Relaxed surfaces of La5Sr3Hf4Al4O24 (R3)

Miller indices refer to the conventional cell with roughly a = 11.2 Å, c = 13.6 Å. A slab's termination, or an adsorbate's site, needn't be the most stable one. Unless it was free, the lattice is the bulk crystal's, which may come from another functional.

A (10-11) slab (8 Al, 8 Hf, 10 La, 48 O and 6 Sr atoms, net moment 0.7 μB), relaxed in r2SCAN with the first 35 atoms held:
80
Lattice="7.8913 0 0 -0.0967 7.8907 0 0 0 29.809" pbc="T T F"
O 5.586 1.999 11.94
La 7.771 3.892 11.91
O 1.598 6.096 11.938
La 3.797 7.828 11.901
La 7.745 7.84 11.923
O 1.952 3.945 13.536
O 7.667 2.105 13.575
O 3.676 6.065 13.65
O 5.979 7.835 13.646
Al 5.786 1.843 13.839
Al 1.771 5.809 13.84
Hf 1.868 1.891 13.889
Hf 5.716 5.782 13.872
O 3.921 1.537 13.993
O 5.504 3.735 14.032
O 7.764 5.585 13.973
O 1.481 7.686 14.099
O 6.02 1.629 15.744
La 3.645 3.69 15.71
O 1.944 5.528 15.734
Sr 7.64 3.813 15.812
Sr 3.697 7.686 15.834
O 1.489 1.97 15.938
O 5.568 5.953 15.899
La 7.684 7.769 15.865
O 3.667 1.989 17.549
O 7.586 5.984 17.627
O 1.834 7.787 17.583
O 5.885 3.854 17.663
Al 1.772 1.793 17.805
Hf 5.711 1.826 17.784
Hf 1.756 5.738 17.779
Al 5.679 5.749 17.795
O 3.782 5.615 17.975
O 5.485 7.654 18.027
Sr 7.375 3.986 7.594
La 3.205 3.69 7.838
O 6.137 1.521 7.913
O 1.617 5.398 7.876
Sr 4.069 7.655 7.923
O 6.038 6.205 8.001
La 7.779 7.864 8.031
O 1.523 2.252 8.063
O 2.017 7.882 9.594
O 3.744 2.172 9.661
O 6.131 3.953 9.74
O 3.868 5.605 9.782
Al 5.816 5.853 9.849
Al 1.829 1.889 9.909
Hf 5.802 1.944 9.862
Hf 1.799 5.83 9.863
O 7.682 6.244 9.983
O 7.855 1.606 10.201
O 5.441 7.756 10.187
O 1.657 3.787 10.324
O 2.066 1.544 11.829
Sr 3.831 3.884 11.762
O 5.85 5.615 11.803
O 1.558 3.685 18.034
O 7.774 1.568 18.074
O 2.011 1.583 19.742
O 5.521 1.945 19.779
Sr 3.716 3.76 19.818
O 5.875 5.592 19.76
O 1.558 5.95 19.777
La 7.691 3.735 19.931
La 3.722 7.666 19.934
La 7.616 7.692 19.904
O 7.633 1.789 21.446
O 1.731 3.837 21.518
O 3.624 5.781 21.542
O 5.683 7.773 21.498
Al 5.696 1.808 21.561
Al 1.716 5.748 21.567
Hf 1.872 1.758 21.715
Hf 5.702 5.648 21.735
O 3.862 1.707 21.835
O 5.743 3.651 21.806
O 7.736 5.704 21.754
O 1.679 7.622 21.769

A (10-11) slab (8 Al, 8 Hf, 10 La, 48 O and 6 Sr atoms, net moment 0.1 μB), relaxed in r2SCAN with the first 36 atoms held:
80
Lattice="7.8913 0 0 -0.0967 7.8907 0 0 0 29.8095" pbc="T T F"
O 3.676 6.065 11.811
O 5.979 7.835 11.808
Al 5.786 1.843 12
Al 1.771 5.809 12.001
Hf 5.716 5.782 12.033
Hf 1.868 1.891 12.05
O 7.764 5.585 12.134
O 3.921 1.537 12.155
O 5.504 3.735 12.193
O 1.481 7.686 12.26
O 6.02 1.629 13.906
La 3.645 3.69 13.872
O 1.944 5.528 13.896
Sr 7.64 3.813 13.974
Sr 3.697 7.686 13.996
La 7.684 7.769 14.027
O 1.489 1.97 14.099
O 5.568 5.953 14.06
O 3.667 1.989 15.71
O 1.834 7.787 15.745
O 5.885 3.854 15.825
O 7.586 5.984 15.789
Hf 5.711 1.826 15.945
Hf 1.756 5.738 15.941
Al 1.772 1.793 15.967
Al 5.679 5.749 15.957
O 3.782 5.615 16.137
O 7.761 1.597 16.231
O 1.555 3.695 16.221
O 5.485 7.654 16.189
O 2.011 1.506 17.847
Sr 3.719 3.743 17.869
O 5.89 5.558 17.864
La 7.674 3.794 17.962
La 3.7 7.73 17.952
La 7.648 7.743 17.975
O 3.719 1.861 8.005
O 5.828 3.921 8.012
Hf 5.72 1.918 8.077
Hf 1.779 5.835 8.086
O 7.632 5.853 8.059
O 1.777 7.859 8.06
O 3.856 5.834 8.238
Al 5.758 5.782 8.236
Al 1.874 1.841 8.267
O 7.841 1.834 8.338
O 1.757 3.744 8.308
O 5.713 7.702 8.319
La 7.727 3.848 9.89
Sr 3.803 3.865 9.896
La 3.768 7.781 9.912
La 7.681 7.808 9.908
O 5.615 1.978 10.049
O 5.909 5.614 10.024
O 2.027 1.606 10.058
O 1.622 5.974 10.068
O 7.689 2.109 11.734
O 2.071 3.9 11.846
O 5.493 1.976 17.994
O 1.493 6.026 17.995
O 1.857 3.831 19.504
O 7.606 2.003 19.601
O 5.843 7.763 19.552
O 3.585 6.004 19.661
Hf 1.769 1.813 19.938
Al 5.673 1.762 19.927
Al 1.681 5.698 19.926
Hf 5.61 5.698 19.929
O 3.795 1.481 20.082
O 7.674 5.472 20.063
O 5.388 3.668 20.188
O 1.343 7.644 20.18
O 6.057 1.488 21.741
O 2.035 5.402 21.741
O 1.685 2.219 21.91
La 3.504 3.75 21.926
Sr 7.514 3.651 21.944
O 5.55 6.14 21.905
Sr 3.48 7.566 21.943
La 7.364 7.683 21.892
